Relaxed structures: Fm-3m Ag(100) on P212121 BaGeO3(001)

10 cells of Ag(100) on 3 of BaGeO3(001), with [011] along [010]; the film is strained by −1.3% and −4.5% in the plane and +3.8% along its normal. The learned potential PET-MAD placed the film on the substrate, for up to three pairs of terminations. DFT then relaxed up to 6 Å on each side of the interface, with the rest of the substrate held and the rest of the film rigid, and the same atoms of each slab alone.

The slab of P212121 BaGeO3(001) alone (18 Ba, 18 Ge and 54 O atoms), relaxed in r2SCAN+rVV10:
90
Lattice="0 5.7 0 -13.7812 0 0 0 0 30.24" pbc="T T F"
O -12.703 5.239 6.602
O -8.109 5.239 6.602
O -3.515 5.239 6.602
Ba -10.478 1.008 7.005
Ba -5.884 1.008 7.005
Ba -1.291 1.008 7.005
O -12.706 2.298 7.533
O -8.113 2.298 7.533
O -3.519 2.298 7.533
Ge -12.997 3.985 7.716
Ge -8.403 3.985 7.716
Ge -3.809 3.985 7.716
O -10.2 4.011 8.055
O -5.606 4.011 8.055
O -1.013 4.011 8.055
O -12.5 4.425 9.417
O -7.906 4.425 9.417
O -3.312 4.425 9.417
Ge -10.722 4.561 9.684
Ge -6.128 4.561 9.684
Ge -1.535 4.561 9.684
O -10.428 0.567 9.769
O -5.834 0.567 9.769
O -1.24 0.567 9.769
Ba -12.784 1.796 10.489
Ba -8.19 1.796 10.489
Ba -3.597 1.796 10.489
O -10.376 3.496 10.989
O -5.782 3.496 10.989
O -1.189 3.496 10.989
O -12.611 0.644 12.863
O -8.018 0.644 12.863
O -3.424 0.644 12.863
Ba -10.227 4.665 13.339
Ba -5.634 4.665 13.339
Ba -1.04 4.665 13.339
O -12.585 3.449 13.994
O -7.992 3.449 13.994
O -3.398 3.449 13.994
Ge -12.293 1.754 14.143
Ge -7.7 1.754 14.143
Ge -3.106 1.754 14.143
O -10.509 1.648 14.46
O -5.915 1.648 14.46
O -1.322 1.648 14.46
O -12.806 1.202 15.785
O -8.212 1.202 15.785
O -3.618 1.202 15.785
Ge -9.997 1.097 16.102
Ge -5.403 1.097 16.102
Ge -0.809 1.097 16.102
O -10.289 5.101 16.251
O -5.695 5.101 16.251
O -1.101 5.101 16.251
Ba -12.524 3.885 16.905
Ba -7.93 3.885 16.905
Ba -3.337 3.885 16.905
O -10.315 2.206 17.382
O -5.721 2.206 17.382
O -1.127 2.206 17.382
O -12.682 5.054 19.255
O -8.088 5.054 19.255
O -3.495 5.054 19.255
Ba -10.493 1.041 19.751
Ba -5.899 1.041 19.751
Ba -1.306 1.041 19.751
O -12.729 2.271 20.471
O -8.135 2.271 20.471
O -3.541 2.271 20.471
Ge -13.024 3.977 20.552
Ge -8.43 3.976 20.552
Ge -3.837 3.977 20.552
O -10.208 4.107 20.827
O -5.615 4.107 20.828
O -1.02 4.107 20.827
O -12.5 4.528 22.182
O -7.906 4.527 22.182
O -3.312 4.528 22.182
Ge -10.704 4.564 22.52
Ge -6.11 4.564 22.52
Ge -1.516 4.564 22.52
O -10.415 0.554 22.689
O -5.821 0.554 22.689
O -1.227 0.554 22.688
Ba -12.774 1.829 23.224
Ba -8.181 1.829 23.225
Ba -3.587 1.829 23.225
O -10.409 3.329 23.656
O -5.815 3.329 23.657
O -1.221 3.329 23.656
